Relaxed point defects in Sc2Se3 (Fddd)

Each is one defect in a periodic cell, named by the atoms that it adds and removes. Nearby atoms may have rearranged, and its site needn't be the most stable one. Unless it was free, the lattice is the bulk crystal's, which may come from another functional.

One Sc vacancy (Sc23Se36, charge -3), loosely relaxed in r2SCAN:
59
Lattice="0 -10.8796 0 0 -5.4398 11.5384 -11.5856 -5.4398 0" pbc="T T T"
Sc -6.781 -9.552 0.904
Sc -2.869 -4.045 0.905
Sc -10.618 -14.956 0.959
Se -10.584 -12.264 1.014
Se -6.797 -12.244 1.007
Se -2.85 -12.235 1.008
Se -10.651 -6.768 1.011
Se -6.706 -6.839 0.998
Se -2.935 -6.761 0.997
Sc -4.825 -12.241 2.833
Se -8.75 -14.968 2.898
Sc -8.679 -12.262 2.911
Sc -0.97 -12.223 2.913
Se -8.639 -9.531 2.888
Se -4.86 -9.526 2.88
Se -0.898 -9.517 2.896
Sc -8.684 -6.798 2.862
Sc -4.82 -6.802 2.914
Sc -0.968 -6.805 2.865
Se -4.786 -4.078 2.881
Se -1.007 -4.075 2.887
Se -10.584 -17.657 4.762
Se -10.647 -12.261 4.761
Se -2.942 -12.265 4.767
Se -6.708 -12.217 4.766
Sc -6.744 -9.52 4.808
Se -6.793 -6.852 4.752
Se -2.855 -6.751 4.754
Sc -2.899 -4.082 4.811
Sc -10.615 -14.957 4.952
Se -8.64 -15.033 6.7
Sc -4.825 -12.242 6.748
Se -1.003 -9.453 6.702
Sc -8.742 -17.646 6.797
Se -4.78 -14.921 6.777
Se -4.866 -9.561 6.781
Se -8.624 -9.492 6.755
Sc -0.897 -6.842 6.797
Se -1.02 -4.117 6.76
Se -10.599 -17.739 8.64
Sc -6.876 -14.974 8.619
Se -10.636 -12.179 8.645
Se -2.919 -12.241 8.65
Sc -10.612 -9.518 8.639
Sc -2.773 -9.509 8.623
Se -2.863 -6.787 8.649
Se -6.782 -17.691 8.656
Sc -2.888 -14.962 8.677
Se -6.725 -12.24 8.653
Sc -6.762 -9.522 8.677
Sc -8.762 -17.634 10.497
Se -4.861 -14.926 10.512
Se -4.788 -9.563 10.515
Sc -0.892 -6.857 10.497
Se -8.619 -15.005 10.572
Se -0.942 -15.005 10.561
Sc -4.819 -12.245 10.554
Se -8.701 -9.486 10.564
Se -1.028 -9.486 10.573

One interstitial Se atom (Sc24Se37, charge -2), relaxed in r2SCAN:
61
Lattice="0 -10.8796 0 0 -5.4398 11.5384 -11.5856 -5.4398 0" pbc="T T T"
Se -3.213 -12.69 0.9
Se -1.886 -10.243 0.918
Sc -10.909 -14.948 0.997
Se -10.616 -12.255 1.014
Se -6.837 -12.246 0.996
Sc -6.716 -9.554 0.968
Se -6.682 -6.865 0.996
Se -2.905 -6.922 1.027
Se -10.643 -6.783 0.993
Sc -2.829 -4.281 1.005
Sc -1.144 -12.031 2.742
Se -8.738 -14.954 2.82
Sc -8.708 -6.777 2.839
Sc -4.897 -12.393 2.866
Sc -8.709 -12.254 2.909
Se -4.844 -9.608 2.88
Se -8.621 -9.522 2.867
Sc -4.786 -6.872 2.911
Se -4.812 -4.221 2.925
Se -0.976 -4.058 2.896
Sc -0.895 -6.756 2.957
Se -0.848 -9.38 3.397
Se -2.974 -12.288 4.734
Se -6.77 -6.848 4.737
Se -10.546 -17.629 4.754
Se -10.552 -12.2 4.841
Se -6.752 -12.229 4.791
Sc -6.714 -9.525 4.766
Se -2.844 -6.778 4.812
Sc -2.87 -4.099 4.775
Sc -10.418 -14.947 4.886
Sc -8.652 -17.671 6.704
Sc -4.825 -12.236 6.726
Se -8.55 -9.48 6.707
Se -0.951 -4.131 6.651
Se -8.641 -14.963 6.842
Se -4.776 -14.919 6.752
Se -4.839 -9.554 6.775
Se -0.864 -9.484 6.848
Sc -0.926 -6.805 6.765
Sc -10.467 -9.598 8.486
Se -10.509 -17.643 8.595
Sc -2.822 -14.927 8.583
Se -2.917 -12.216 8.613
Se -2.865 -6.753 8.637
Se -6.764 -17.695 8.663
Sc -6.707 -14.981 8.659
Sc -10.592 -14.943 8.737
Se -6.704 -12.262 8.656
Se -10.663 -12.236 8.71
Sc -6.728 -9.541 8.712
Sc -2.851 -9.502 8.652
Se -0.721 -14.659 10.127
Se -4.818 -14.964 10.514
Se -4.769 -9.634 10.529
Se -8.717 -9.504 10.525
Sc -8.696 -17.715 10.551
Se -8.608 -15.01 10.57
Sc -4.79 -12.286 10.577
Se -0.994 -9.424 10.561
Sc -1.092 -6.6 10.674

Se in place of one Sc atom (Sc23Se37, charge +1), relaxed in r2SCAN:
60
Lattice="0 -10.8796 0 0 -5.4398 11.5384 -11.5856 -5.4398 0" pbc="T T T"
Sc -6.733 -9.527 0.942
Sc -2.921 -4.086 0.938
Se -10.583 -12.328 1.005
Se -2.851 -12.28 1
Se -6.806 -12.212 0.995
Se -6.729 -6.835 0.991
Se -2.924 -6.779 0.985
Se -10.657 -6.727 1
Se -10.619 -14.967 1.126
Se -8.769 -14.962 2.795
Sc -4.831 -12.241 2.83
Se -0.886 -9.523 2.796
Sc -0.979 -12.316 2.925
Sc -8.675 -12.168 2.926
Se -8.669 -9.525 2.862
Se -4.846 -9.519 2.874
Sc -8.678 -6.88 2.863
Sc -4.824 -6.801 2.881
Sc -0.987 -6.729 2.865
Se -4.804 -4.08 2.877
Se -0.985 -4.083 2.862
Se -6.803 -6.823 4.744
Se -10.579 -17.649 4.767
Se -10.668 -12.276 4.766
Se -2.929 -12.271 4.751
Se -6.727 -12.228 4.755
Sc -6.732 -9.524 4.804
Se -2.853 -6.795 4.75
Sc -2.913 -4.093 4.809
Sc -10.624 -14.96 4.864
Sc -8.692 -17.697 6.735
Se -8.718 -14.99 6.737
Sc -4.823 -12.246 6.74
Se -8.643 -9.501 6.748
Se -0.934 -9.506 6.738
Sc -0.964 -6.798 6.739
Se -4.79 -14.938 6.755
Se -4.864 -9.558 6.759
Se -1.006 -4.115 6.757
Se -10.591 -17.676 8.635
Se -6.774 -17.684 8.632
Sc -6.756 -14.965 8.622
Se -10.65 -12.253 8.638
Se -6.724 -12.249 8.645
Se -2.927 -12.241 8.648
Sc -10.618 -9.525 8.63
Sc -2.896 -9.524 8.622
Se -2.881 -6.805 8.631
Sc -10.617 -14.967 8.675
Sc -2.893 -14.954 8.672
Sc -6.77 -9.532 8.67
Sc -8.668 -17.701 10.521
Se -8.66 -15.004 10.535
Se -0.92 -15.008 10.526
Se -4.861 -14.942 10.527
Se -4.792 -9.556 10.528
Se -8.727 -9.49 10.533
Se -0.996 -9.494 10.534
Sc -0.989 -6.797 10.521
Sc -4.827 -12.249 10.558

Se in place of one Sc atom (Sc23Se37, charge -1), loosely relaxed in r2SCAN:
60
Lattice="0 -10.8796 0 0 -5.4398 11.5384 -11.5856 -5.4398 0" pbc="T T T"
Se -10.71 -7.033 0.945
Sc -2.921 -4.068 0.931
Se -10.521 -12.462 1.045
Se -6.78 -12.188 1.007
Se -2.841 -12.244 1.024
Sc -6.809 -9.488 0.991
Se -6.733 -6.775 0.964
Se -2.933 -6.757 0.971
Se -10.476 -15.53 1.194
Se -0.734 -9.619 2.82
Sc -0.905 -6.789 2.772
Sc -8.724 -6.427 2.772
Sc -8.683 -12.234 2.936
Sc -4.831 -12.192 2.851
Se -8.649 -9.45 2.889
Se -4.851 -9.474 2.856
Sc -4.854 -6.771 2.887
Se -1 -4.109 2.851
Se -4.778 -4.05 2.851
Sc -0.99 -12.348 2.975
Se -8.274 -14.77 3.507
Se -10.533 -17.582 4.737
Se -6.789 -6.776 4.75
Se -2.827 -6.819 4.683
Se -2.92 -12.276 4.77
Se -10.685 -12.211 4.767
Se -6.665 -12.09 4.782
Sc -6.776 -9.439 4.766
Sc -2.935 -4.111 4.797
Sc -10.488 -14.89 4.871
Se -4.856 -14.911 6.706
Sc -4.85 -12.209 6.732
Se -8.664 -9.455 6.746
Se -0.912 -9.495 6.744
Sc -0.984 -6.811 6.688
Se -1.033 -4.119 6.69
Sc -8.672 -17.668 6.752
Se -4.864 -9.525 6.757
Se -8.742 -14.972 6.905
Sc -2.945 -14.954 8.602
Se -10.702 -12.232 8.639
Se -6.735 -12.238 8.645
Se -2.943 -12.219 8.623
Sc -10.69 -9.51 8.628
Sc -2.915 -9.521 8.582
Se -2.931 -6.806 8.567
Se -10.595 -17.674 8.656
Se -6.803 -17.68 8.679
Sc -10.657 -14.971 8.725
Sc -6.772 -14.967 8.672
Sc -6.785 -9.516 8.662
Se -1.07 -14.967 10.371
Se -4.878 -14.91 10.538
Sc -4.83 -12.231 10.547
Se -8.731 -9.536 10.469
Se -4.791 -9.533 10.515
Se -1.049 -9.453 10.526
Sc -1.081 -6.723 10.465
Sc -8.72 -17.746 10.618
Se -8.684 -15.019 10.58

Se in place of one Sc atom (Sc23Se37, charge -3), relaxed in r2SCAN:
60
Lattice="0 -10.8796 0 0 -5.4398 11.5384 -11.5856 -5.4398 0" pbc="T T T"
Sc -10.629 -14.91 0.966
Se -2.863 -12.201 1.04
Sc -6.671 -9.499 1.001
Se -6.687 -6.792 1.022
Se -10.638 -6.729 0.986
Se -2.955 -6.73 1.023
Sc -2.928 -4.015 0.956
Se -10.555 -12.217 1.055
Se -6.727 -12.194 1.092
Se -8.727 -14.922 2.85
Sc -4.775 -12.195 2.925
Sc -0.937 -12.185 2.908
Se -8.609 -9.498 2.908
Se -0.907 -9.478 2.883
Sc -8.654 -6.755 2.851
Sc -0.966 -6.768 2.862
Se -4.825 -4.03 2.922
Se -1.014 -4.042 2.891
Sc -8.679 -12.223 2.971
Se -4.806 -9.475 2.958
Sc -4.837 -6.756 2.964
Se -10.54 -17.614 4.675
Se -2.895 -12.261 4.815
Se -10.661 -12.244 4.782
Se -6.697 -12.157 4.809
Sc -6.746 -9.448 4.848
Se -6.809 -6.802 4.777
Se -2.862 -6.757 4.757
Sc -2.912 -4.087 4.8
Sc -10.584 -14.932 4.915
Se -8.533 -14.952 6.55
Se -1.037 -9.499 6.675
Se -1.066 -4.258 6.71
Se -4.775 -14.887 6.784
Sc -4.823 -12.2 6.769
Se -4.864 -9.518 6.804
Se -8.633 -9.43 6.779
Sc -0.939 -6.924 6.793
Sc -8.915 -17.557 6.95
Se -11.365 -18.167 7.86
Sc -6.846 -14.912 8.592
Sc -10.636 -9.709 8.614
Sc -2.798 -9.503 8.641
Se -6.779 -17.646 8.658
Sc -2.9 -14.975 8.688
Se -10.667 -12.299 8.652
Se -6.737 -12.189 8.66
Se -2.977 -12.233 8.697
Sc -6.769 -9.461 8.674
Se -2.886 -6.798 8.667
Se -10.275 -16.509 9.103
Se -4.839 -14.902 10.516
Se -4.822 -9.536 10.538
Se -8.771 -9.357 10.505
Sc -0.925 -6.84 10.534
Se -0.942 -14.998 10.554
Sc -4.843 -12.211 10.584
Se -1.113 -9.441 10.638
Sc -8.548 -17.548 10.687
Se -8.468 -14.853 10.669

Se in place of one Sc atom (Sc23Se37, charge -2, atomic moments summing to 0.7 μB), relaxed in r2SCAN:
60
Lattice="0 -10.8796 0 0 -5.4398 11.5384 -11.5856 -5.4398 0" pbc="T T T"
Sc -10.622 -14.904 0.955
Se -10.558 -12.202 1.014
Se -2.868 -12.204 1.026
Sc -6.662 -9.491 1.033
Se -6.68 -6.781 1.033
Se -10.634 -6.721 0.98
Se -2.952 -6.731 1.028
Sc -2.917 -4.015 0.957
Se -6.742 -12.188 1.075
Sc -8.662 -6.756 2.848
Se -8.742 -14.917 2.903
Sc -4.783 -12.205 2.914
Sc -0.952 -12.197 2.889
Se -8.617 -9.497 2.916
Se -0.925 -9.477 2.856
Sc -0.974 -6.757 2.855
Se -4.823 -4.035 2.919
Se -1.009 -4.043 2.894
Sc -8.685 -12.213 2.964
Se -4.796 -9.478 2.974
Sc -4.83 -6.756 2.966
Se -10.555 -17.619 4.665
Se -2.904 -12.255 4.805
Se -10.668 -12.248 4.774
Se -6.709 -12.182 4.805
Sc -6.742 -9.469 4.846
Se -6.823 -6.804 4.796
Se -2.858 -6.742 4.761
Sc -2.913 -4.075 4.8
Sc -10.675 -14.934 4.87
Se -8.665 -15.019 6.722
Se -1.055 -9.488 6.656
Se -1.054 -4.221 6.732
Sc -8.82 -17.669 6.843
Se -4.796 -14.902 6.787
Sc -4.821 -12.212 6.769
Se -8.622 -9.496 6.78
Se -4.869 -9.528 6.809
Sc -0.947 -6.909 6.789
Se -11.313 -18.105 7.834
Se -10.664 -12.292 8.645
Sc -10.629 -9.712 8.62
Sc -2.805 -9.5 8.645
Se -6.792 -17.659 8.659
Sc -2.902 -14.974 8.691
Sc -6.775 -14.922 8.674
Se -6.728 -12.208 8.673
Se -2.963 -12.233 8.693
Sc -6.756 -9.486 8.693
Se -2.883 -6.791 8.666
Se -10.248 -16.375 8.972
Se -0.932 -14.999 10.545
Se -4.815 -9.536 10.543
Se -8.771 -9.327 10.508
Sc -0.923 -6.85 10.532
Se -4.815 -14.909 10.555
Sc -4.829 -12.209 10.593
Se -1.099 -9.459 10.631
Sc -8.559 -17.51 10.68
Se -8.451 -14.829 10.691

Sc in place of one Se atom (Sc25Se35, charge +3), loosely relaxed in r2SCAN:
60
Lattice="0 -10.8796 0 0 -5.4398 11.5384 -11.5856 -5.4398 0" pbc="T T T"
Sc -10.751 -14.947 0.806
Sc -6.783 -9.543 0.92
Se -2.95 -6.768 0.947
Se -10.673 -6.731 0.947
Sc -2.895 -4.082 0.871
Se -10.599 -12.305 0.986
Se -2.897 -12.274 0.955
Se -6.847 -12.245 1
Se -6.752 -6.835 0.982
Sc -4.81 -12.191 2.78
Se -0.91 -9.512 2.823
Sc -8.769 -6.917 2.757
Sc -4.797 -6.862 2.827
Sc -0.993 -6.802 2.838
Se -1.035 -4.073 2.822
Sc -8.766 -12.17 2.874
Sc -0.985 -12.228 2.866
Se -8.685 -9.525 2.897
Se -4.906 -9.53 2.885
Se -4.889 -4.089 2.867
Se -10.584 -17.606 4.696
Se -10.678 -12.269 4.731
Se -2.962 -12.269 4.719
Se -6.762 -12.25 4.745
Se -6.85 -6.761 4.707
Se -2.9 -6.76 4.729
Sc -10.716 -14.933 4.797
Sc -6.788 -14.947 4.791
Sc -6.787 -9.527 4.819
Sc -2.835 -4.075 4.757
Se -8.703 -14.971 6.692
Se -4.893 -14.933 6.676
Sc -4.808 -12.191 6.739
Se -8.68 -9.498 6.733
Se -4.904 -9.523 6.728
Se -0.945 -9.503 6.739
Sc -0.992 -6.803 6.695
Sc -8.778 -17.71 6.753
Se -1.046 -4.101 6.751
Se -10.633 -17.671 8.631
Se -6.834 -17.664 8.613
Se -10.68 -12.247 8.614
Se -6.747 -12.227 8.609
Se -2.945 -12.244 8.62
Sc -10.64 -9.538 8.587
Sc -2.935 -9.504 8.594
Se -2.902 -6.787 8.603
Sc -2.933 -14.959 8.662
Sc -10.674 -14.949 8.67
Sc -6.811 -14.94 8.689
Sc -6.792 -9.503 8.677
Sc -8.713 -17.692 10.545
Se -8.708 -14.985 10.527
Se -0.992 -14.98 10.481
Se -4.889 -14.944 10.524
Sc -4.866 -12.23 10.53
Se -8.758 -9.503 10.531
Se -4.821 -9.539 10.516
Se -1.016 -9.497 10.505
Sc -1.008 -6.804 10.513

Sc in place of one Se atom (Sc25Se35, charge +5), loosely relaxed in r2SCAN:
60
Lattice="0 -10.8796 0 0 -5.4398 11.5384 -11.5856 -5.4398 0" pbc="T T T"
Sc -10.835 -14.93 0.702
Se -2.897 -12.277 0.943
Sc -6.731 -9.549 0.908
Se -2.94 -6.773 0.942
Se -10.678 -6.697 0.91
Sc -2.908 -4.087 0.888
Se -10.583 -12.31 0.979
Se -6.872 -12.249 1.027
Se -6.752 -6.835 0.976
Sc -8.769 -7.01 2.663
Sc -4.796 -12.201 2.784
Sc -1 -12.244 2.847
Sc -8.783 -12.018 2.841
Se -0.886 -9.521 2.808
Sc -4.774 -6.879 2.823
Sc -0.992 -6.804 2.821
Se -1.003 -4.08 2.804
Se -8.679 -9.511 2.896
Se -4.896 -9.54 2.901
Se -4.909 -4.099 2.9
Se -10.517 -17.55 4.621
Se -6.875 -6.737 4.647
Se -10.643 -12.368 4.719
Se -6.781 -12.295 4.721
Se -2.955 -12.27 4.722
Se -2.874 -6.759 4.724
Sc -2.79 -4.073 4.732
Sc -10.947 -14.978 4.941
Sc -6.599 -14.976 4.95
Sc -6.741 -9.503 4.853
Se -8.711 -14.97 6.631
Sc -8.758 -17.71 6.749
Se -4.822 -14.948 6.736
Se -8.669 -9.498 6.707
Se -4.904 -9.514 6.731
Sc -1.01 -6.774 6.717
Se -1.028 -4.09 6.727
Sc -4.787 -12.166 6.761
Se -1.026 -9.502 6.821
Sc -10.631 -9.53 8.544
Se -10.627 -17.651 8.604
Se -6.833 -17.663 8.608
Se -10.684 -12.243 8.606
Se -6.741 -12.238 8.603
Se -2.948 -12.245 8.624
Se -2.924 -6.784 8.601
Sc -2.902 -14.966 8.666
Sc -10.688 -14.935 8.732
Sc -6.822 -14.942 8.719
Sc -6.807 -9.519 8.684
Sc -2.989 -9.492 8.661
Sc -8.716 -17.685 10.521
Se -8.706 -14.974 10.539
Se -1.016 -14.963 10.451
Se -4.879 -14.948 10.513
Sc -4.859 -12.233 10.529
Se -8.784 -9.503 10.529
Se -1.041 -9.501 10.527
Sc -1.025 -6.818 10.496
Se -4.857 -9.539 10.558

Sc in place of one Se atom (Sc25Se35, charge +4, atomic moments summing to 0.5 μB), loosely relaxed in r2SCAN:
60
Lattice="0 -10.8796 0 0 -5.4398 11.5384 -11.5856 -5.4398 0" pbc="T T T"
Sc -10.79 -14.936 0.763
Se -2.886 -12.278 0.948
Sc -6.754 -9.542 0.912
Se -2.944 -6.773 0.943
Se -10.677 -6.712 0.928
Sc -2.905 -4.087 0.883
Se -10.589 -12.303 0.981
Se -6.862 -12.244 1.02
Se -6.759 -6.833 0.984
Sc -8.773 -6.957 2.721
Sc -4.796 -12.194 2.778
Se -0.903 -9.513 2.818
Sc -4.785 -6.869 2.823
Sc -0.992 -6.799 2.827
Se -1.015 -4.074 2.81
Sc -0.988 -12.233 2.863
Sc -8.777 -12.107 2.866
Se -8.684 -9.522 2.893
Se -4.901 -9.536 2.896
Se -4.905 -4.093 2.885
Se -10.554 -17.591 4.674
Se -10.673 -12.307 4.736
Se -6.763 -12.263 4.736
Se -2.961 -12.271 4.724
Se -6.863 -6.754 4.676
Se -2.885 -6.763 4.726
Sc -2.814 -4.076 4.738
Sc -10.806 -14.955 4.849
Sc -6.762 -9.513 4.838
Sc -6.718 -14.96 4.852
Se -8.715 -14.97 6.679
Se -4.87 -14.941 6.692
Se -8.672 -9.499 6.717
Se -4.904 -9.519 6.729
Sc -1.006 -6.786 6.71
Se -1.04 -4.095 6.734
Sc -8.765 -17.712 6.751
Sc -4.796 -12.178 6.754
Se -0.968 -9.505 6.758
Se -10.63 -17.655 8.615
Se -6.833 -17.664 8.612
Se -10.679 -12.239 8.608
Se -6.744 -12.234 8.607
Se -2.948 -12.248 8.627
Sc -10.637 -9.529 8.56
Sc -2.953 -9.502 8.618
Se -2.916 -6.79 8.606
Sc -2.919 -14.967 8.659
Sc -10.686 -14.936 8.704
Sc -6.814 -14.943 8.706
Sc -6.8 -9.511 8.681
Sc -8.716 -17.69 10.533
Se -8.707 -14.98 10.534
Se -1 -14.973 10.472
Se -4.879 -14.947 10.517
Sc -4.865 -12.234 10.534
Se -8.776 -9.507 10.53
Se -4.831 -9.54 10.531
Se -1.034 -9.503 10.52
Sc -1.012 -6.817 10.5

One interstitial Sc atom (Sc49Se72, charge +3), relaxed in r2SCAN:
121
Lattice="-7.7237 -5.4398 11.5384 7.7237 -5.4398 11.5384 3.8619 10.8796 11.5384" pbc="T T T"
Se 0.994 -1.325 4.776
Sc 1.004 1.364 4.872
Sc 2.9 -1.365 6.738
Se 2.861 1.334 6.776
Se -0.933 1.379 6.757
Sc -2.895 -4.085 8.675
Se -2.926 -1.364 8.651
Se 0.99 -1.383 8.655
Se 4.779 -1.37 8.658
Sc 0.942 1.379 8.682
Se 0.935 4.079 8.655
Se -4.873 -4.06 10.525
Se -0.919 -4.1 10.525
Sc 2.847 -1.316 10.533
Se 2.931 1.335 10.547
Se -1.001 1.383 10.537
Se 2.863 6.827 10.543
Se 2.91 -4.066 10.581
Se 6.743 -4.094 10.579
Sc -6.669 -4.078 12.509
Sc 0.877 -4.084 12.511
Sc 4.825 -4.081 12.508
Se 1.011 -1.398 12.547
Se 4.8 -1.379 12.536
Se -2.924 -1.341 12.536
Sc -2.894 1.358 12.509
Sc 4.846 1.425 12.483
Se 0.93 4.093 12.53
Se 4.863 4.063 12.531
Sc 0.948 6.731 12.467
Se -4.873 -4.08 14.45
Se 2.898 -4.096 14.392
Se 6.758 -4.065 14.39
Sc -0.976 -1.349 14.397
Sc 6.824 -1.263 14.44
Se -0.988 1.35 14.422
Se 2.946 1.359 14.4
Se 6.728 1.38 14.407
Sc 2.898 4.079 14.399
Se 2.846 6.802 14.394
Se -0.92 -4.082 14.45
Sc -4.803 -1.34 14.451
Sc 2.857 -1.291 14.502
Sc -0.977 4.043 14.451
Sc 6.769 4.11 14.451
Sc 2.935 9.456 14.492
Se -2.939 -6.826 16.31
Se 0.988 -6.767 16.323
Se 4.779 -6.839 16.291
Se 0.935 -1.398 16.32
Se 8.669 -1.394 16.325
Se -2.854 -1.336 16.312
Se 4.878 -1.324 16.292
Sc -2.899 1.36 16.338
Se 1.005 4.106 16.303
Se 4.789 4.061 16.303
Sc 0.958 6.788 16.328
Sc 0.924 -4.082 16.412
Sc 4.834 1.374 16.355
Sc 2.905 -6.795 18.285
Se -0.935 -4.057 18.316
Se 2.863 -4.108 18.297
Sc 6.752 -1.359 18.289
Sc -0.972 -1.348 18.29
Se -0.996 1.338 18.301
Se 6.726 1.334 18.306
Se -4.783 1.388 18.307
Se 2.936 1.384 18.3
Sc 2.897 4.068 18.271
Se -0.93 6.821 18.297
Se 2.858 6.776 18.294
Se 6.779 6.818 18.292
Sc 4.784 6.77 20.111
Sc 8.69 6.791 20.119
Se 0.996 -6.808 20.197
Sc -2.892 -4.076 20.174
Sc 0.978 -4.075 20.229
Sc 4.828 -4.077 20.169
Se -2.87 -1.367 20.195
Se 0.94 -1.365 20.19
Se 4.851 -1.358 20.189
Sc -2.875 1.342 20.208
Sc 0.967 1.358 20.163
Sc 4.823 1.358 20.218
Sc 8.692 1.356 20.152
Se -2.919 4.101 20.187
Se 0.997 4.084 20.186
Se 4.802 4.088 20.195
Se 8.739 4.088 20.192
Sc 2.907 -6.791 22.107
Se -1 -4.058 22.079
Se 2.935 -4.108 22.077
Sc 6.743 -1.365 22.103
Sc -0.949 -1.348 22.103
Se -0.928 1.338 22.079
Se 6.797 1.339 22.074
Se 2.863 1.389 22.076
Sc 10.67 4.034 22.061
Sc 2.886 4.069 22.1
Sc 0.97 1.362 24.035
Se 1.009 -6.838 24.083
Se 4.864 -1.394 24.072
Se 0.929 -1.328 24.072
Se -2.941 4.114 24.083
Se 0.996 4.061 24.072
Se 4.785 4.114 24.081
Se 8.716 4.097 24.07
Sc 2.897 -1.363 25.925
Se 6.792 1.34 25.939
Sc -0.954 4.07 25.929
Se 2.928 -4.082 25.959
Se -0.942 1.368 25.955
Se 2.871 1.362 25.957
Sc 6.694 3.985 25.973
Sc 2.876 4.064 25.986
Se 4.794 -1.384 27.844
Se 1.002 -1.331 27.843
Sc 0.969 1.359 27.845
Sc 2.903 -1.366 29.794
Se 2.874 1.344 29.832
Sc 4.866 1.381 31.652
